Relaxed structures: P42/nmc ZrO2(001) on P-4m2 InGaP2(001) [zincblende (100)]

5 cells of ZrO2(001) on 4 of InGaP2(001), with [120] along [010]; the film is strained by −0.9% and −0.9% in the plane and +0.5% along its normal. The learned potential PET-MAD placed the film on the substrate, for up to three pairs of terminations. DFT then relaxed up to 6 Å on each side of the interface, with the rest of the substrate held and the rest of the film rigid, and the same atoms of each slab alone.

The interface (16 Ga, 16 In, 70 O, 32 P and 35 Zr atoms), relaxed in r2SCAN+rVV10:
169
Lattice="0 7.9693 0 -7.9693 0 0 0 0 53.76" pbc="T T F"
Ga -5.976 1.992 6.699
Ga -1.991 5.976 6.699
P -1.993 0.193 6.785
P -1.99 3.791 6.785
P -5.978 4.178 6.785
P -5.975 7.776 6.785
In -3.985 3.983 8.424
In -0.001 3.982 8.425
In -3.985 7.967 8.425
In -0.001 7.968 8.424
P -3.982 1.99 9.984
P -0.002 1.989 9.984
P -7.967 5.975 9.984
P -3.987 5.973 9.984
Ga -5.977 1.992 11.281
Ga -1.992 1.992 11.281
Ga -5.977 5.977 11.281
Ga -1.992 5.977 11.281
P -5.977 0 12.588
P -1.992 0 12.588
P -5.977 3.985 12.588
P -1.992 3.985 12.588
In -3.985 0 14.136
In 0 0 14.136
In -3.985 3.985 14.136
In 0 3.985 14.136
P -3.985 1.992 15.684
P 0 1.992 15.684
P -3.985 5.977 15.684
P 0 5.977 15.684
Ga -5.977 1.992 16.991
Ga -1.992 1.992 16.991
Ga -5.977 5.977 16.991
Ga -1.992 5.977 16.991
P -5.977 0 18.297
P -1.992 0 18.297
P -5.977 3.985 18.297
P -1.992 3.985 18.297
In -3.985 0 19.845
In 0 0 19.845
In -3.985 3.985 19.845
In 0 3.985 19.845
P -3.985 1.992 21.393
P 0 1.992 21.393
P -3.985 5.977 21.393
P 0 5.977 21.393
Ga -5.977 1.992 22.7
Ga -1.992 1.992 22.7
Ga -5.977 5.977 22.7
Ga -1.992 5.977 22.7
P -6.094 3.99 23.971
P -1.952 3.972 23.987
P -6.026 7.961 24.036
P -1.917 0.018 24.062
In -4.058 3.908 25.372
In -3.981 7.857 25.517
In -0.025 4.157 25.672
In -7.935 0.111 25.776
P -3.26 5.783 26.876
P -4.671 1.917 26.998
P -0.291 2.209 27.332
P -7.491 6.055 27.329
Ga -2.542 2.295 27.479
Ga -5.273 5.796 27.852
O -5.718 4.454 29.298
O -4.62 7.108 29.305
O -7.641 0.427 29.436
O -2.667 2.629 29.384
O -1.516 5.535 29.41
Zr -7.683 5.082 30.05
Zr -0.987 1.722 30.22
Zr -4.342 3.392 30.327
Zr -2.878 6.565 30.302
Zr -5.991 0.103 30.402
O -0.125 3.354 31.023
O -2.032 0.217 31.165
O -5.112 1.753 31.18
O -3.565 4.984 31.341
O -6.769 6.425 31.324
O -7.552 0.971 31.942
O -2.701 2.607 31.934
O -1.187 5.764 31.929
O -4.396 7.365 31.947
O -5.759 4.059 31.979
Zr -3.548 1.018 32.903
Zr -6.757 2.6 32.922
Zr -2.032 4.222 32.95
Zr -5.191 5.741 32.935
Zr -0.387 7.326 32.938
O -1.98 0.192 33.924
O -5.164 1.783 33.926
O -0.396 3.4 33.892
O -3.589 4.979 34.003
O -6.771 6.569 33.976
O -7.564 1.007 34.535
O -2.787 2.58 34.529
O -5.987 4.173 34.532
O -1.191 5.781 34.525
O -4.374 7.372 34.536
Zr -5.974 0.199 35.557
Zr -1.193 1.792 35.557
Zr -4.38 3.386 35.557
Zr -7.568 4.98 35.557
Zr -2.787 6.574 35.557
O -1.989 0.198 36.605
O -5.177 1.792 36.605
O -0.395 3.386 36.605
O -3.583 4.979 36.605
O -6.77 6.573 36.605
O -7.568 0.996 37.123
O -2.786 2.59 37.123
O -5.974 4.184 37.123
O -1.192 5.777 37.123
O -4.38 7.371 37.123
Zr -3.583 0.996 38.172
Zr -6.77 2.59 38.172
Zr -1.989 4.184 38.172
Zr -5.176 5.778 38.172
Zr -0.395 7.372 38.172
O -1.99 0.198 39.22
O -5.177 1.792 39.22
O -0.396 3.385 39.22
O -3.583 4.979 39.22
O -6.771 6.573 39.22
O -7.566 0.997 39.738
O -2.785 2.591 39.738
O -5.973 4.185 39.738
O -1.191 5.779 39.738
O -4.379 7.373 39.738
Zr -5.974 0.199 40.785
Zr -1.193 1.792 40.785
Zr -4.38 3.386 40.785
Zr -7.568 4.98 40.785
Zr -2.787 6.574 40.785
O -1.987 0.197 41.804
O -5.175 1.791 41.804
O -0.393 3.385 41.804
O -3.581 4.978 41.804
O -6.769 6.572 41.804
O -7.567 0.993 42.399
O -2.785 2.587 42.399
O -5.973 4.181 42.399
O -1.191 5.775 42.399
O -4.379 7.369 42.399
Zr -3.584 0.997 43.415
Zr -6.772 2.59 43.415
Zr -1.99 4.184 43.415
Zr -5.178 5.778 43.415
Zr -0.396 7.372 43.415
O -2 0.179 44.399
O -5.188 1.773 44.399
O -0.406 3.367 44.399
O -3.594 4.961 44.399
O -6.782 6.555 44.399
O -7.579 0.972 45.115
O -2.797 2.565 45.115
O -5.985 4.159 45.115
O -1.203 5.753 45.115
O -4.391 7.347 45.115
Zr -5.985 0.177 46.067
Zr -1.203 1.771 46.067
Zr -4.391 3.365 46.067
Zr -7.579 4.959 46.067
Zr -2.797 6.553 46.067
O -2.004 0.179 47.029
O -5.191 1.773 47.029
O -0.41 3.367 47.029
O -3.598 4.96 47.029
O -6.785 6.554 47.029

The strained slab of P42/nmc ZrO2(001) alone (70 O and 35 Zr atoms), relaxed in r2SCAN+rVV10:
105
Lattice="0 7.9693 0 -7.9693 0 0 0 0 30.72" pbc="T T F"
O -7.585 0.989 6.507
O -2.803 2.583 6.507
O -5.991 4.176 6.507
O -1.209 5.77 6.507
O -4.397 7.364 6.507
Zr -5.992 0.192 7.461
Zr -1.21 1.786 7.461
Zr -4.398 3.38 7.461
Zr -7.585 4.974 7.461
Zr -2.804 6.568 7.461
O -2.004 0.191 8.413
O -5.192 1.785 8.413
O -0.41 3.379 8.413
O -3.598 4.973 8.413
O -6.786 6.566 8.413
O -7.582 0.987 9.13
O -2.8 2.581 9.13
O -5.988 4.175 9.13
O -1.207 5.769 9.13
O -4.394 7.362 9.13
Zr -3.599 0.987 10.117
Zr -6.786 2.581 10.117
Zr -2.005 4.175 10.117
Zr -5.193 5.769 10.117
Zr -0.411 7.363 10.117
O -2.004 0.192 11.133
O -5.191 1.786 11.133
O -0.41 3.38 11.133
O -3.598 4.974 11.133
O -6.785 6.568 11.133
O -7.582 0.989 11.72
O -2.801 2.583 11.72
O -5.988 4.177 11.72
O -1.207 5.771 11.72
O -4.394 7.364 11.72
Zr -5.99 0.189 12.745
Zr -1.208 1.783 12.745
Zr -4.396 3.377 12.745
Zr -7.583 4.971 12.745
Zr -2.802 6.565 12.745
O -2.004 0.189 13.794
O -5.192 1.782 13.794
O -0.41 3.376 13.794
O -3.598 4.97 13.794
O -6.786 6.564 13.794
O -7.583 0.986 14.312
O -2.802 2.58 14.312
O -5.989 4.174 14.312
O -1.208 5.768 14.312
O -4.396 7.362 14.312
Zr -3.598 0.987 15.36
Zr -6.785 2.581 15.36
Zr -2.004 4.175 15.36
Zr -5.192 5.768 15.36
Zr -0.41 7.362 15.36
O -2.005 0.188 16.409
O -5.193 1.782 16.409
O -0.411 3.376 16.409
O -3.599 4.97 16.409
O -6.787 6.564 16.409
O -7.582 0.988 16.927
O -2.8 2.582 16.927
O -5.988 4.176 16.927
O -1.206 5.769 16.927
O -4.394 7.363 16.927
Zr -5.99 0.189 17.974
Zr -1.208 1.783 17.974
Zr -4.396 3.377 17.974
Zr -7.583 4.971 17.974
Zr -2.802 6.565 17.974
O -2.002 0.187 18.993
O -5.19 1.781 18.993
O -0.409 3.375 18.993
O -3.596 4.969 18.993
O -6.784 6.563 18.993
O -7.582 0.984 19.588
O -2.8 2.578 19.588
O -5.988 4.171 19.588
O -1.207 5.765 19.588
O -4.394 7.359 19.588
Zr -3.599 0.987 20.604
Zr -6.787 2.581 20.604
Zr -2.006 4.175 20.604
Zr -5.193 5.769 20.604
Zr -0.412 7.363 20.604
O -2.015 0.17 21.587
O -5.203 1.764 21.587
O -0.421 3.358 21.587
O -3.609 4.952 21.587
O -6.797 6.545 21.587
O -7.594 0.962 22.303
O -2.812 2.556 22.303
O -6 4.15 22.303
O -1.218 5.744 22.303
O -4.406 7.338 22.303
Zr -6 0.168 23.256
Zr -1.218 1.762 23.256
Zr -4.406 3.356 23.256
Zr -7.594 4.95 23.256
Zr -2.812 6.544 23.256
O -2.019 0.17 24.217
O -5.207 1.763 24.217
O -0.425 3.357 24.217
O -3.613 4.951 24.217
O -6.801 6.545 24.217

The interface (16 Ga, 16 In, 70 O, 32 P and 35 Zr atoms), relaxed in r2SCAN+rVV10:
169
Lattice="0 7.9693 0 -7.9693 0 0 0 0 56" pbc="T T F"
In -0.005 0.008 7.604
In -3.99 3.993 7.604
P -3.988 1.636 7.941
P -0.003 2.363 7.94
P -0.003 5.621 7.941
P -3.988 6.348 7.94
Ga -5.981 1.993 9.332
Ga -1.998 1.993 9.331
Ga -5.983 5.978 9.331
Ga -1.997 5.978 9.332
P -5.991 0 10.664
P -1.978 0 10.664
P -5.963 3.985 10.664
P -2.006 3.985 10.664
In -3.985 0 12.211
In 0 0 12.211
In -3.985 3.985 12.211
In 0 3.985 12.211
P -3.985 1.992 13.759
P 0 1.992 13.759
P -3.985 5.977 13.759
P 0 5.977 13.759
Ga -5.977 1.992 15.066
Ga -1.992 1.992 15.066
Ga -5.977 5.977 15.066
Ga -1.992 5.977 15.066
P -5.977 0 16.372
P -1.992 0 16.372
P -5.977 3.985 16.372
P -1.992 3.985 16.372
In -3.985 0 17.92
In 0 0 17.92
In -3.985 3.985 17.92
In 0 3.985 17.92
P -3.985 1.992 19.468
P 0 1.992 19.468
P -3.985 5.977 19.468
P 0 5.977 19.468
Ga -5.977 1.992 20.775
Ga -1.992 1.992 20.775
Ga -5.977 5.977 20.775
Ga -1.992 5.977 20.775
P -5.977 0 22.081
P -1.992 0 22.081
P -5.977 3.985 22.081
P -1.992 3.985 22.081
In -3.985 0 23.63
In 0 0 23.63
In -3.985 3.985 23.63
In 0 3.985 23.63
P -3.921 1.981 25.153
P -0.048 2.001 25.152
P -3.954 5.996 25.217
P -0.041 5.959 25.209
Ga -5.967 2.002 26.347
Ga -5.989 5.988 26.481
Ga -1.982 1.976 26.576
Ga -1.993 5.956 26.638
P -5.58 3.933 27.748
P -6.369 0.098 27.765
P -1.665 0.003 28.031
P -2.305 3.925 28.034
In -4.055 0.286 28.395
In -7.88 3.66 28.392
O -3.761 1.059 30.607
O -0.164 2.766 30.603
O -5.129 4.35 30.714
O -1.944 5.898 30.698
O -6.734 7.402 30.708
Zr -7.493 1.058 31.56
Zr -4.376 2.752 31.597
Zr -1.164 4.304 31.591
Zr -2.737 7.488 31.578
Zr -5.93 5.882 31.693
O -1.155 0.334 32.499
O -2.738 3.483 32.523
O -5.943 1.898 32.56
O -7.547 5.073 32.606
O -4.309 6.692 32.599
O -3.534 1.114 33.242
O -0.364 2.689 33.244
O -5.128 4.271 33.298
O -1.942 5.886 33.279
O -6.731 7.487 33.293
Zr -1.94 1.889 34.243
Zr -5.108 0.308 34.254
Zr -6.748 3.463 34.255
Zr -3.533 5.092 34.273
Zr -0.34 6.652 34.275
O -1.151 0.293 35.258
O -5.925 1.888 35.277
O -2.728 3.484 35.264
O -7.516 5.068 35.292
O -4.334 6.679 35.288
O -3.536 1.091 35.853
O -0.343 2.683 35.853
O -5.114 4.284 35.872
O -1.94 5.872 35.866
O -6.733 7.462 35.87
Zr -7.518 1.091 36.888
Zr -4.33 2.685 36.888
Zr -1.142 4.279 36.888
Zr -5.924 5.872 36.888
Zr -2.736 7.466 36.888
O -1.141 0.293 37.936
O -5.923 1.887 37.936
O -2.735 3.481 37.936
O -7.517 5.075 37.936
O -4.329 6.668 37.936
O -3.533 1.091 38.454
O -0.345 2.684 38.454
O -5.127 4.278 38.454
O -1.939 5.872 38.454
O -6.721 7.466 38.454
Zr -5.127 0.293 39.503
Zr -1.94 1.887 39.503
Zr -6.721 3.481 39.503
Zr -3.534 5.075 39.503
Zr -0.346 6.668 39.503
O -1.141 0.294 40.551
O -5.923 1.888 40.551
O -2.735 3.482 40.551
O -7.517 5.075 40.551
O -4.329 6.669 40.551
O -3.535 1.089 41.069
O -0.347 2.683 41.069
O -5.128 4.277 41.069
O -1.941 5.871 41.069
O -6.722 7.465 41.069
Zr -7.518 1.091 42.116
Zr -4.33 2.685 42.116
Zr -1.142 4.279 42.116
Zr -5.924 5.872 42.116
Zr -2.736 7.466 42.116
O -1.14 0.291 43.135
O -5.922 1.885 43.135
O -2.734 3.479 43.135
O -7.516 5.073 43.135
O -4.328 6.667 43.135
O -3.53 1.089 43.73
O -0.343 2.683 43.73
O -5.124 4.277 43.73
O -1.937 5.871 43.73
O -6.718 7.465 43.73
Zr -5.128 0.294 44.746
Zr -1.94 1.888 44.746
Zr -6.721 3.482 44.746
Zr -3.534 5.076 44.746
Zr -0.346 6.67 44.746
O -1.123 0.304 45.73
O -5.905 1.898 45.73
O -2.717 3.492 45.73
O -7.498 5.086 45.73
O -4.311 6.68 45.73
O -3.509 1.101 46.446
O -0.321 2.695 46.446
O -5.103 4.289 46.446
O -1.915 5.883 46.446
O -6.697 7.477 46.446
Zr -7.497 1.101 47.398
Zr -4.309 2.695 47.398
Zr -1.121 4.289 47.398
Zr -5.903 5.883 47.398
Zr -2.715 7.476 47.398
O -1.122 0.308 48.36
O -5.904 1.902 48.36
O -2.716 3.496 48.36
O -7.498 5.09 48.36
O -4.31 6.683 48.36
